Relaxed surfaces of BaSr4O5 (R-3m)

Miller indices refer to the conventional cell with roughly a = 3.7 Å, c = 92.2 Å. A slab's termination, or an adsorbate's site, needn't be the most stable one. Unless it was free, the lattice is the bulk crystal's, which may come from another functional.

A (1 0 -1 22) slab (10 Ba, 50 O and 40 Sr atoms), relaxed in r2SCAN:
100
Lattice="3.6543 0 0 0 38.5149 0 0 0 29.3768" pbc="T T F"
O 0 24.561 8.334
Ba 0 37.646 8.285
O 1.827 35.889 8.422
Sr 0 33.921 8.502
Sr 0 30.342 8.627
O 1.827 32.24 8.611
Sr 0 26.781 8.749
O 1.827 28.667 8.768
O 0 1.728 9.095
Sr 1.827 23.783 9.458
Sr 0 4.181 9.748
O 0 6.503 10.559
O 1.827 26.114 10.572
Ba 1.827 1.107 10.666
Sr 0 12.954 10.826
O 1.827 14.914 10.833
Sr 0 16.626 10.784
O 1.827 18.657 10.807
Sr 0 20.242 10.847
O 0 37.512 10.84
Ba 0 9.066 10.879
O 1.827 11.19 10.886
O 0 33.996 10.994
Sr 1.827 35.794 10.991
Sr 1.827 32.169 11.12
O 0 30.406 11.164
O 1.827 3.703 11.284
O 0 22.728 11.327
Sr 1.827 28.524 11.269
Sr 1.827 6.121 12.137
Sr 0 25.418 12.122
O 1.827 8.536 12.868
O 0 27.88 13.016
Sr 1.827 22.319 13.062
O 0 20.325 13.238
Ba 0 2.998 13.296
O 0 13.116 13.319
Sr 1.827 14.88 13.344
O 0 16.734 13.263
Sr 1.827 18.519 13.354
Sr 0 37.753 13.437
O 1.827 1.048 13.483
Ba 1.827 11.083 13.524
O 1.827 35.931 13.525
Sr 0 34.042 13.61
O 1.827 32.27 13.696
Sr 0 30.352 13.777
O 1.827 24.763 13.865
O 0 5.545 13.978
Sr 0 8.003 14.688
Sr 1.827 27.26 14.688
O 0 10.461 15.399
O 1.827 29.758 15.512
Sr 0 24.169 15.6
O 1.827 22.251 15.681
Sr 0 20.479 15.767
Ba 1.827 4.923 15.853
O 1.827 14.958 15.894
Sr 0 16.768 15.94
O 1.827 18.59 15.851
Sr 1.827 1.126 16.033
Sr 1.827 36.002 16.023
O 0 2.89 16.057
Ba 0 13.008 16.08
O 0 34.196 16.139
O 0 37.787 16.114
Sr 1.827 32.202 16.314
O 0 26.641 16.36
O 1.827 7.47 16.509
Sr 1.827 9.885 17.24
Sr 0 29.103 17.255
O 0 31.793 18.05
O 1.827 12.303 18.093
Sr 1.827 25.997 18.108
O 0 24.115 18.212
Sr 1.827 22.352 18.257
Sr 1.827 18.727 18.386
O 0 20.525 18.383
O 1.827 1.092 18.544
O 1.827 4.816 18.491
Ba 0 6.94 18.498
O 0 17.009 18.537
Sr 0 34.279 18.53
Sr 0 3.052 18.551
O 1.827 35.864 18.57
Sr 0 37.895 18.593
Ba 1.827 14.9 18.71
O 0 9.503 18.818
O 1.827 28.407 18.805
Sr 0 11.825 19.628
Sr 1.827 30.738 19.918
O 0 14.278 20.282
O 1.827 25.854 20.609
Sr 0 27.74 20.628
Sr 0 24.179 20.749
O 1.827 22.281 20.765
Sr 0 20.6 20.875
O 1.827 18.632 20.955
O 0 29.96 21.043
Ba 0 16.875 21.092

A (0001) slab (4 Ba, 20 O and 16 Sr atoms), relaxed in r2SCAN with the first 30 atoms held:
40
Lattice="3.6543 0 0 0 6.3295 0 0 0 46.5373" pbc="T T F"
O 0 0 12.55
O 1.827 3.165 12.55
Ba 1.827 1.055 14.24
Ba 0 4.22 14.24
O 0 0 15.93
O 1.827 3.165 15.93
Sr 0 2.11 17.409
Sr 1.827 5.275 17.409
O 1.827 1.055 18.897
O 0 4.22 18.897
Sr 0 0 20.385
Sr 1.827 3.165 20.385
O 0 2.11 21.871
O 1.827 5.275 21.871
Sr 1.827 1.055 23.412
Sr 0 4.22 23.412
O 0 2.11 24.953
O 1.827 5.275 24.953
Sr 0 0 26.439
Sr 1.827 3.165 26.439
O 1.827 1.055 27.924
O 0 4.22 27.924
Sr 0 2.11 29.465
Sr 1.827 5.275 29.465
O 1.827 1.055 31.006
O 0 4.22 31.006
Sr 0 0 32.492
Sr 1.827 3.165 32.492
O 0 2.11 33.98
O 1.827 5.275 33.98
Ba 0 6.07 8.226
O 1.827 0.817 9.495
O 0 4.379 9.759
Sr 0 2.184 10.925
Sr 1.827 5.256 11.194
Sr 1.827 1.037 35.345
Sr 0 4.294 35.615
O 0 0.16 36.778
O 1.827 2.927 37.044
Ba 0 1.85 38.312

A (10-14) slab (12 Ba, 60 O and 48 Sr atoms), relaxed in r2SCAN with the first 40 atoms held:
120
Lattice="3.6543 0 0 0 31.0256 0 0 0 36.5194" pbc="T T F"
O 0 10.7 15.223
O 0 25.924 15.263
O 1.827 1.323 15.446
O 1.827 16.841 15.445
Sr 0 6.28 15.83
Sr 0 21.51 15.869
Sr 1.827 12.371 16.059
Ba 1.827 27.742 16.078
Sr 0 0 16.692
O 1.827 7.898 16.673
Sr 0 15.513 16.692
O 1.827 23.128 16.711
Ba 1.827 3.284 17.306
Sr 1.827 18.655 17.325
Sr 0 9.516 17.515
Sr 0 24.746 17.554
O 1.827 14.184 17.939
O 1.827 29.703 17.938
O 0 5.101 18.121
O 0 20.325 18.161
O 1.827 11.131 18.358
O 1.827 26.355 18.398
O 0 1.753 18.581
O 0 17.272 18.58
Sr 1.827 6.71 18.965
Sr 1.827 21.94 19.004
Sr 0 12.801 19.194
Ba 0 28.172 19.213
Sr 1.827 0.43 19.827
O 0 8.328 19.808
Sr 1.827 15.943 19.827
O 0 23.558 19.847
Ba 0 3.714 20.441
Sr 0 19.085 20.461
Sr 1.827 9.946 20.651
Sr 1.827 25.176 20.689
O 0 14.615 21.075
O 0 30.133 21.074
O 1.827 5.532 21.257
O 1.827 20.756 21.296
Ba 0 2.095 7.881
Sr 0 17.412 8.362
O 1.827 3.768 8.687
O 1.827 18.994 8.945
O 1.827 0.682 9.062
O 1.827 16.066 9.352
Sr 0 5.455 9.609
Sr 0 20.674 9.743
Sr 0 30.269 10.388
O 1.827 6.951 10.456
O 1.827 22.182 10.544
Sr 0 14.649 10.592
Ba 1.827 2.46 11.05
Sr 0 8.616 11.312
Sr 1.827 17.806 11.266
Sr 0 23.845 11.338
O 1.827 29.048 11.529
O 0 4.27 11.786
O 1.827 13.451 11.772
O 0 19.477 11.934
O 1.827 25.38 12.123
O 0 0.911 12.237
O 1.827 10.121 12.176
O 0 16.414 12.358
Ba 0 27.291 12.607
Sr 1.827 5.85 12.724
Sr 0 11.863 12.766
Sr 1.827 21.101 12.81
O 0 7.442 13.521
Sr 1.827 30.547 13.537
Sr 1.827 15.026 13.65
O 0 22.697 13.564
Ba 0 2.822 14.168
Sr 0 18.208 14.258
Sr 1.827 9.108 14.41
Sr 1.827 24.38 14.428
O 0 29.275 14.745
O 0 13.767 14.858
O 1.827 4.641 14.976
O 1.827 19.88 15.048
O 0 11.576 21.471
O 0 26.815 21.543
O 1.827 17.689 21.661
O 1.827 2.181 21.775
Sr 0 7.076 22.092
Sr 0 22.348 22.109
Sr 1.827 13.248 22.261
Ba 1.827 28.634 22.351
Sr 0 16.43 22.87
Sr 0 0.909 22.982
O 1.827 8.759 22.955
O 1.827 24.014 22.998
Sr 0 10.355 23.71
Sr 1.827 19.593 23.753
Sr 0 25.606 23.796
Ba 1.827 4.165 23.912
O 1.827 15.042 24.161
O 0 21.335 24.343
O 1.827 30.545 24.283
O 0 6.076 24.397
O 1.827 11.979 24.586
O 0 18.005 24.747
O 1.827 27.186 24.733
O 0 2.408 24.991
Sr 1.827 7.611 25.181
Sr 1.827 22.84 25.207
Sr 0 13.65 25.254
Ba 0 28.996 25.469
Sr 1.827 16.807 25.927
O 0 9.274 25.975
Sr 1.827 1.187 26.131
O 0 24.505 26.064
Sr 1.827 10.782 26.776
Sr 1.827 26.001 26.911
O 0 15.39 27.167
O 0 30.774 27.457
O 0 12.462 27.574
O 0 27.688 27.833
Sr 1.827 14.044 28.157
Ba 1.827 29.361 28.639
